Relaxed structures from a DFT study of Co substituting for Al at the (211) twin boundary in θ-CuAl2

They can include metastable forms and reference structures, such as a clean host or a free molecule. Learned potentials proposed many of the starting structures, and made any amorphous part.

A slab (96 Al and 48 Cu atoms), relaxed in r2SCAN with the first 24 atoms held:
144
Lattice="6.8402 -4.8015 0 1.689 9.603 0 0 0 39.64" pbc="T T F"
Cu 1.571 2.317 17.955
Cu 2.416 7.118 17.955
Al 5.417 0.649 18.338
Al 6.262 5.45 18.338
Al 0.703 0.057 18.611
Al 1.547 4.858 18.611
Al 2.96 -1.743 18.666
Al 3.805 3.059 18.666
Al 6.166 -2.003 18.966
Al 7.01 2.799 18.966
Cu 3.075 0.682 19.226
Cu 3.92 5.484 19.226
Cu 1.445 2.041 20.403
Cu 2.289 6.843 20.403
Al 4.431 -0.789 20.708
Al 5.276 4.013 20.708
Al 5.963 -3.666 20.989
Al 6.808 1.135 20.989
Al 1.511 -0.405 21.178
Al 2.356 4.396 21.178
Al 3.778 1.839 21.382
Al 4.623 6.64 21.382
Cu 6.763 -1.296 21.505
Cu 7.607 3.505 21.505
Al 0.646 0.893 5.2
Cu 6.286 -2.084 6.378
Cu 7.117 2.797 6.477
Al 3.075 0.897 6.589
Al 2.697 8.308 6.825
Al 6.999 5.241 6.872
Al 4.241 5.803 6.852
Al 6.262 0.372 6.976
Al 1.697 3.445 7.057
Al 4.067 -1.571 7.24
Al 4.787 2.975 7.225
Cu 1.796 5.997 7.456
Cu 0.828 1.192 7.752
Cu 2.394 -0.317 8.727
Cu 3.258 4.485 8.692
Al 7.118 2.675 8.945
Al 6.227 -2.063 8.975
Al 4.768 0.54 9.238
Al 5.635 5.334 9.281
Al 2.429 2.155 9.428
Al 3.241 6.973 9.369
Al 0.928 4.857 9.646
Al 0.043 0.009 9.736
Cu 4.772 3.007 9.831
Cu 3.907 -1.781 9.868
Cu 5.384 -3.231 11.095
Cu 6.244 1.554 11.07
Al 3.254 4.525 11.246
Al 2.414 -0.262 11.282
Al 0.901 2.411 11.599
Al 1.748 7.216 11.57
Al 5.391 -0.756 11.677
Al 6.244 4.023 11.674
Al 3.905 1.882 11.991
Al 4.736 6.674 11.997
Cu 0.057 0.094 12.241
Cu 0.91 4.891 12.216
Cu 2.406 3.421 13.381
Cu 3.24 8.21 13.387
Al 5.4 -3.158 13.629
Al 6.246 1.636 13.609
Al 3.896 -0.523 13.927
Al 4.753 4.278 13.921
Al 1.572 1.095 14.01
Al 2.409 5.895 14.007
Al 6.893 -1.028 14.341
Al 7.732 3.771 14.348
Cu 3.906 1.953 14.553
Cu 4.747 6.746 14.554
Cu 5.388 0.507 15.745
Cu 6.23 5.304 15.751
Al 2.399 3.468 15.91
Al 3.249 8.271 15.914
Al 6.878 -3.411 16.192
Al 7.72 1.387 16.197
Al 4.515 -1.818 16.405
Al 5.358 2.98 16.41
Al 3.058 0.778 16.671
Al 3.903 5.578 16.676
Cu 6.893 -0.931 16.896
Cu 7.74 3.87 16.897
Cu 5.306 0.254 22.735
Cu 6.15 5.055 22.742
Al 1.435 2.008 22.946
Al 2.281 6.816 22.948
Al 3.824 4.184 23.349
Al 5.289 -2.232 23.383
Al 2.981 -0.622 23.355
Al 6.133 2.567 23.383
Al 7.614 -0.133 23.686
Al 8.463 4.67 23.693
Cu 3.783 1.706 23.921
Cu 4.629 6.51 23.927
Cu 2.277 3.171 25.069
Cu 3.121 7.968 25.09
Al 5.278 0.157 25.282
Al 6.134 4.979 25.298
Al 6.774 -2.489 25.611
Al 7.627 2.316 25.606
Al 2.283 0.704 25.736
Al 3.13 5.503 25.742
Al 3.787 -1.961 26.036
Al 4.637 2.843 26.014
Cu 7.622 -0.169 26.236
Cu 8.473 4.646 26.247
Cu 5.294 -3.497 27.435
Cu 6.133 1.303 27.394
Al 2.295 3.111 27.626
Al 3.127 7.921 27.656
Al 6.118 -1.167 28.04
Al 3.788 0.448 27.951
Al 6.978 3.625 28.043
Al 4.649 5.256 27.953
Al 1.647 5.77 28.341
Al 0.801 0.976 28.383
Cu 4.633 2.783 28.538
Cu 3.785 -2.015 28.575
Cu 2.287 -0.542 29.791
Cu 3.163 4.259 29.765
Al 6.144 1.258 29.948
Al 5.326 -3.513 30.028
Al 0.792 3.406 30.2
Al 3.179 1.769 30.305
Al 4.014 6.568 30.338
Al 1.589 8.279 30.309
Al 5.52 3.916 30.623
Al 4.65 -0.871 30.667
Cu 1.629 5.749 30.862
Cu 0.813 0.962 30.952
Cu 6.154 -2.345 32.138
Cu 6.978 2.406 32.102
Al 2.453 -0.306 32.403
Al 3.336 4.545 32.368
Al 6.987 -0.05 32.587
Al 4.651 1.687 32.61
Al 1.806 2.37 32.712
Al 5.405 6.572 32.702
Al 2.547 7.171 32.729
Cu 5.613 4.119 33.055
Cu 4.698 -0.741 33.162

A slab (95 Al, 1 Co and 48 Cu atoms, net moment 1.2 μB), relaxed in r2SCAN with the first 24 atoms held:
144
Lattice="6.8402 -4.8015 0 1.689 9.603 0 0 0 39.64" pbc="T T F"
Cu 1.571 2.317 17.955
Cu 2.416 7.118 17.955
Al 5.417 0.649 18.338
Al 6.262 5.45 18.338
Al 0.703 0.057 18.611
Al 1.547 4.858 18.611
Al 2.96 -1.743 18.666
Al 3.805 3.059 18.666
Al 6.166 -2.003 18.966
Al 7.01 2.799 18.966
Cu 3.075 0.682 19.226
Cu 3.92 5.484 19.226
Cu 1.445 2.041 20.403
Cu 2.289 6.843 20.403
Al 4.431 -0.789 20.708
Al 5.276 4.013 20.708
Al 5.963 -3.666 20.989
Al 6.808 1.135 20.989
Al 1.511 -0.405 21.178
Al 2.356 4.396 21.178
Al 3.778 1.839 21.382
Al 4.623 6.64 21.382
Cu 6.763 -1.296 21.505
Cu 7.607 3.505 21.505
Cu 6.273 -1.973 6.478
Cu 7.118 2.828 6.477
Al 3.36 1.128 6.883
Al 4.206 5.93 6.885
Al 6.204 0.477 6.98
Al 7.049 5.278 6.983
Al 1.707 3.535 7.053
Al 2.552 8.337 7.053
Al 4.053 -1.523 7.245
Al 4.897 3.278 7.245
Cu 0.912 1.22 7.473
Cu 1.757 6.022 7.472
Cu 2.391 -0.257 8.72
Cu 3.235 4.544 8.72
Al 6.267 -2.081 8.969
Al 7.111 2.721 8.968
Al 4.767 0.569 9.299
Al 5.61 5.371 9.3
Al 2.397 2.203 9.424
Al 3.242 7.005 9.424
Al 0.069 0.075 9.654
Al 0.914 4.877 9.654
Cu 3.917 -1.745 9.847
Cu 4.761 3.056 9.847
Cu 5.396 -3.217 11.072
Cu 6.241 1.584 11.07
Al 2.409 -0.236 11.268
Al 3.254 4.565 11.269
Al 0.893 2.427 11.59
Al 1.737 7.229 11.589
Al 5.387 -0.745 11.685
Al 6.232 4.056 11.685
Al 3.903 1.905 11.992
Al 4.748 6.707 11.992
Cu 0.054 0.097 12.217
Cu 0.898 4.898 12.217
Cu 2.397 3.428 13.382
Cu 3.241 8.229 13.381
Al 5.399 -3.159 13.615
Al 6.244 1.642 13.615
Al 3.896 -0.514 13.931
Al 4.74 4.288 13.931
Al 1.566 1.104 13.999
Al 2.41 5.906 13.999
Al 6.889 -1.025 14.344
Al 7.733 3.776 14.345
Cu 3.904 1.957 14.551
Cu 4.747 6.759 14.553
Cu 5.387 0.511 15.749
Cu 6.232 5.312 15.747
Al 2.402 3.474 15.912
Al 3.245 8.276 15.912
Al 6.879 -3.411 16.192
Al 7.724 1.39 16.192
Al 4.512 -1.813 16.406
Al 5.357 2.988 16.405
Al 3.059 0.783 16.672
Al 3.904 5.584 16.673
Cu 6.894 -0.93 16.895
Cu 7.738 3.872 16.895
Cu 5.306 0.257 22.733
Cu 6.152 5.056 22.739
Al 1.438 2.011 22.949
Al 2.282 6.814 22.947
Al 5.288 -2.231 23.384
Al 2.983 -0.621 23.355
Al 6.129 2.571 23.377
Al 3.821 4.179 23.358
Al 7.624 -0.136 23.684
Al 8.467 4.669 23.691
Cu 3.782 1.706 23.926
Cu 4.628 6.505 23.923
Cu 2.283 3.157 25.107
Cu 3.129 7.966 25.086
Al 5.29 0.163 25.283
Al 6.136 4.961 25.286
Al 6.77 -2.48 25.603
Al 7.632 2.31 25.593
Al 3.127 5.498 25.739
Al 2.303 0.697 25.753
Al 3.803 -1.967 26.018
Al 4.643 2.838 26.028
Cu 7.624 -0.167 26.218
Cu 8.492 4.638 26.25
Cu 5.307 -3.506 27.396
Cu 6.152 1.292 27.389
Al 3.142 7.888 27.645
Al 2.298 3.118 27.686
Al 3.837 0.423 27.943
Al 4.664 5.238 27.943
Al 6.987 3.616 28.017
Al 6.204 -1.192 28.103
Al 0.816 0.987 28.386
Al 1.652 5.695 28.377
Cu 3.814 -2.032 28.534
Cu 4.67 2.757 28.557
Cu 2.346 -0.573 29.768
Cu 3.232 4.27 29.79
Al 6.222 1.203 29.929
Al 5.356 -3.516 29.953
Co 0.856 3.361 30.023
Al 3.03 1.813 30.192
Al 1.661 8.173 30.166
Al 4.081 6.562 30.327
Al 4.723 -0.925 30.619
Al 5.566 3.891 30.632
Cu 0.776 0.891 30.894
Cu 1.711 5.741 30.891
Cu 6.138 -2.452 32.15
Cu 7.023 2.368 32.122
Al 2.491 -0.257 32.339
Al 6.937 -0.157 32.334
Al 3.365 4.549 32.393
Al 4.614 1.645 32.518
Al 1.77 2.466 32.493
Al 7.833 4.679 32.578
Al 5.492 6.444 32.681
Al 2.659 7.173 32.7
Cu 4.687 -0.784 33.101
Cu 5.558 3.976 33.119

A slab (95 Al, 1 Co and 48 Cu atoms, net moment 1.5 μB), relaxed in r2SCAN with the first 24 atoms held:
144
Lattice="6.8402 -4.8015 0 1.689 9.603 0 0 0 39.64" pbc="T T F"
Cu 1.571 2.317 17.955
Cu 2.416 7.118 17.955
Al 5.417 0.649 18.338
Al 6.262 5.45 18.338
Al 0.703 0.057 18.611
Al 1.547 4.858 18.611
Al 2.96 -1.743 18.666
Al 3.805 3.059 18.666
Al 6.166 -2.003 18.966
Al 7.01 2.799 18.966
Cu 3.075 0.682 19.226
Cu 3.92 5.484 19.226
Cu 1.445 2.041 20.403
Cu 2.289 6.843 20.403
Al 4.431 -0.789 20.708
Al 5.276 4.013 20.708
Al 5.963 -3.666 20.989
Al 6.808 1.135 20.989
Al 1.511 -0.405 21.178
Al 2.356 4.396 21.178
Al 3.778 1.839 21.382
Al 4.623 6.64 21.382
Cu 6.763 -1.296 21.505
Cu 7.607 3.505 21.505
Cu 6.27 -1.976 6.478
Cu 7.114 2.826 6.477
Al 3.357 1.125 6.882
Al 4.203 5.928 6.885
Al 6.202 0.474 6.98
Al 7.046 5.275 6.984
Al 1.705 3.532 7.052
Al 2.549 8.334 7.053
Al 4.05 -1.525 7.245
Al 4.894 3.274 7.246
Cu 0.91 1.218 7.472
Cu 1.755 6.019 7.471
Cu 2.388 -0.259 8.719
Cu 3.232 4.542 8.72
Al 6.265 -2.083 8.968
Al 7.109 2.718 8.968
Al 4.764 0.567 9.299
Al 5.607 5.369 9.301
Al 2.395 2.201 9.423
Al 3.239 7.003 9.423
Al 0.067 0.073 9.653
Al 0.912 4.875 9.654
Cu 3.914 -1.748 9.847
Cu 4.758 3.054 9.847
Cu 5.394 -3.219 11.071
Cu 6.239 1.582 11.071
Al 2.408 -0.239 11.268
Al 3.252 4.563 11.269
Al 0.89 2.425 11.59
Al 1.735 7.226 11.589
Al 5.385 -0.747 11.685
Al 6.23 4.054 11.685
Al 3.901 1.903 11.992
Al 4.746 6.705 11.992
Cu 0.052 0.094 12.216
Cu 0.896 4.896 12.217
Cu 2.395 3.425 13.382
Cu 3.24 8.226 13.381
Al 5.397 -3.162 13.614
Al 6.242 1.64 13.615
Al 3.894 -0.515 13.931
Al 4.739 4.286 13.93
Al 1.564 1.102 13.999
Al 2.408 5.904 13.999
Al 6.887 -1.028 14.345
Al 7.732 3.774 14.345
Cu 3.902 1.955 14.552
Cu 4.746 6.757 14.553
Cu 5.386 0.509 15.749
Cu 6.231 5.31 15.747
Al 2.4 3.474 15.912
Al 3.245 8.276 15.911
Al 6.879 -3.413 16.193
Al 7.722 1.389 16.193
Al 4.512 -1.815 16.406
Al 5.357 2.987 16.404
Al 3.058 0.782 16.672
Al 3.904 5.582 16.673
Cu 6.893 -0.931 16.894
Cu 7.738 3.871 16.896
Cu 5.308 0.256 22.735
Cu 6.15 5.057 22.74
Al 1.438 2.012 22.949
Al 2.278 6.813 22.95
Al 5.286 -2.228 23.385
Al 2.982 -0.611 23.361
Al 6.126 2.572 23.381
Al 3.822 4.186 23.358
Al 7.614 -0.139 23.697
Al 8.457 4.676 23.69
Cu 3.779 1.713 23.917
Cu 4.626 6.517 23.922
Cu 2.276 3.162 25.102
Cu 3.109 7.983 25.073
Al 5.275 0.171 25.287
Al 6.125 4.984 25.291
Al 6.773 -2.475 25.618
Al 7.623 2.32 25.608
Al 3.115 5.515 25.724
Al 2.315 0.695 25.765
Al 3.777 -1.938 26.027
Al 4.632 2.852 26.018
Cu 7.62 -0.163 26.247
Cu 8.47 4.661 26.248
Cu 5.285 -3.474 27.417
Cu 6.104 1.315 27.389
Al 3.109 7.926 27.634
Al 2.301 3.113 27.674
Al 4.617 5.289 27.943
Al 6.085 -1.137 28.04
Al 6.929 3.649 28
Al 3.739 0.526 28.06
Al 1.611 5.788 28.347
Al 0.796 0.983 28.401
Cu 3.753 -1.991 28.547
Cu 4.627 2.843 28.547
Cu 2.22 -0.561 29.794
Cu 3.131 4.296 29.778
Al 6.095 1.312 29.925
Al 5.242 -3.475 29.974
Al 0.828 3.368 30.148
Co 2.95 1.795 30.157
Al 1.553 8.225 30.177
Al 3.957 6.591 30.307
Al 4.579 -0.794 30.619
Al 5.447 3.946 30.633
Cu 0.676 0.935 30.918
Cu 1.576 5.786 30.881
Cu 6.073 -2.319 32.138
Cu 6.922 2.449 32.139
Al 2.396 -0.204 32.339
Al 4.459 1.756 32.339
Al 3.243 4.572 32.364
Al 6.885 -0.024 32.52
Al 1.745 2.416 32.569
Al 7.721 4.777 32.581
Al 5.381 6.561 32.65
Al 2.548 7.226 32.694
Cu 4.603 -0.663 33.099
Cu 5.453 4.086 33.11

A slab (95 Al, 1 Co and 48 Cu atoms, net moment 1.5 μB), relaxed in r2SCAN with the first 24 atoms held:
144
Lattice="6.8402 -4.8015 0 1.689 9.603 0 0 0 39.64" pbc="T T F"
Cu 1.571 2.317 17.955
Cu 2.416 7.118 17.955
Al 5.417 0.649 18.338
Al 6.262 5.45 18.338
Al 0.703 0.057 18.611
Al 1.547 4.858 18.611
Al 2.96 -1.743 18.666
Al 3.805 3.059 18.666
Al 6.166 -2.003 18.966
Al 7.01 2.799 18.966
Cu 3.075 0.682 19.226
Cu 3.92 5.484 19.226
Cu 1.445 2.041 20.403
Cu 2.289 6.843 20.403
Al 4.431 -0.789 20.708
Al 5.276 4.013 20.708
Al 5.963 -3.666 20.989
Al 6.808 1.135 20.989
Al 1.511 -0.405 21.178
Al 2.356 4.396 21.178
Al 3.778 1.839 21.382
Al 4.623 6.64 21.382
Cu 6.763 -1.296 21.505
Cu 7.607 3.505 21.505
Cu 6.271 -1.976 6.48
Cu 7.116 2.826 6.479
Al 3.359 1.125 6.885
Al 4.204 5.928 6.887
Al 6.203 0.474 6.983
Al 7.048 5.275 6.985
Al 1.705 3.533 7.056
Al 2.551 8.334 7.054
Al 4.051 -1.525 7.247
Al 4.896 3.275 7.247
Cu 0.911 1.218 7.474
Cu 1.756 6.019 7.473
Cu 2.389 -0.259 8.722
Cu 3.234 4.542 8.722
Al 6.266 -2.083 8.97
Al 7.111 2.719 8.97
Al 4.764 0.567 9.301
Al 5.609 5.368 9.302
Al 2.396 2.201 9.425
Al 3.24 7.003 9.425
Al 0.068 0.073 9.655
Al 0.913 4.876 9.655
Cu 3.916 -1.748 9.848
Cu 4.76 3.054 9.849
Cu 5.396 -3.219 11.072
Cu 6.24 1.582 11.072
Al 2.409 -0.238 11.27
Al 3.253 4.564 11.27
Al 0.891 2.425 11.591
Al 1.736 7.227 11.591
Al 5.387 -0.748 11.685
Al 6.231 4.054 11.687
Al 3.902 1.904 11.993
Al 4.747 6.705 11.993
Cu 0.053 0.095 12.218
Cu 0.897 4.896 12.218
Cu 2.396 3.426 13.383
Cu 3.241 8.227 13.383
Al 5.398 -3.162 13.616
Al 6.243 1.64 13.616
Al 3.895 -0.515 13.93
Al 4.74 4.287 13.931
Al 1.566 1.102 13.999
Al 2.41 5.904 14
Al 6.888 -1.028 14.345
Al 7.732 3.774 14.345
Cu 3.903 1.956 14.552
Cu 4.747 6.757 14.552
Cu 5.387 0.509 15.748
Cu 6.231 5.311 15.749
Al 2.401 3.474 15.912
Al 3.246 8.276 15.912
Al 6.879 -3.413 16.193
Al 7.723 1.389 16.193
Al 4.512 -1.815 16.406
Al 5.356 2.987 16.405
Al 3.059 0.781 16.674
Al 3.903 5.582 16.673
Cu 6.894 -0.93 16.896
Cu 7.739 3.871 16.895
Cu 5.306 0.255 22.735
Cu 6.153 5.057 22.737
Al 1.433 2.009 22.945
Al 2.283 6.813 22.947
Al 5.287 -2.23 23.382
Al 2.979 -0.619 23.355
Al 6.136 2.569 23.391
Al 3.832 4.184 23.352
Al 7.615 -0.133 23.682
Al 8.46 4.669 23.697
Cu 3.784 1.706 23.922
Cu 4.629 6.511 23.925
Cu 2.275 3.168 25.071
Cu 3.12 7.971 25.089
Al 5.29 0.165 25.283
Al 6.127 4.976 25.294
Al 6.781 -2.49 25.603
Al 7.626 2.319 25.62
Al 2.278 0.701 25.738
Al 3.13 5.508 25.735
Al 3.786 -1.953 26.031
Al 4.641 2.839 26.006
Cu 7.628 -0.157 26.227
Cu 8.461 4.633 26.255
Cu 5.297 -3.485 27.408
Cu 6.144 1.297 27.415
Al 2.283 3.11 27.62
Al 3.135 7.921 27.659
Al 3.787 0.451 27.946
Al 4.649 5.257 27.934
Al 6.134 -1.167 28.027
Al 6.931 3.638 28.062
Al 0.8 0.977 28.364
Al 1.647 5.764 28.365
Cu 4.611 2.77 28.506
Cu 3.803 -1.999 28.565
Cu 3.188 4.257 29.723
Cu 2.315 -0.555 29.814
Al 5.283 -3.579 29.992
Al 6.198 1.461 30.015
Al 0.82 3.434 30.173
Al 1.594 8.222 30.23
Al 3.2 1.803 30.311
Al 4.1 6.502 30.313
Co 5.71 3.955 30.467
Al 4.73 -0.813 30.613
Cu 0.818 0.98 30.898
Cu 1.713 5.747 30.912
Cu 6.176 -2.344 32.125
Cu 7.145 2.41 32.237
Al 3.479 4.437 32.234
Al 2.509 -0.194 32.391
Al 7.009 -0.049 32.565
Al 4.717 1.739 32.575
Al 7.843 4.759 32.576
Al 5.522 6.439 32.634
Al 1.799 2.415 32.714
Al 2.766 7.15 32.689
Cu 4.712 -0.733 33.105
Cu 5.624 4.022 33.111
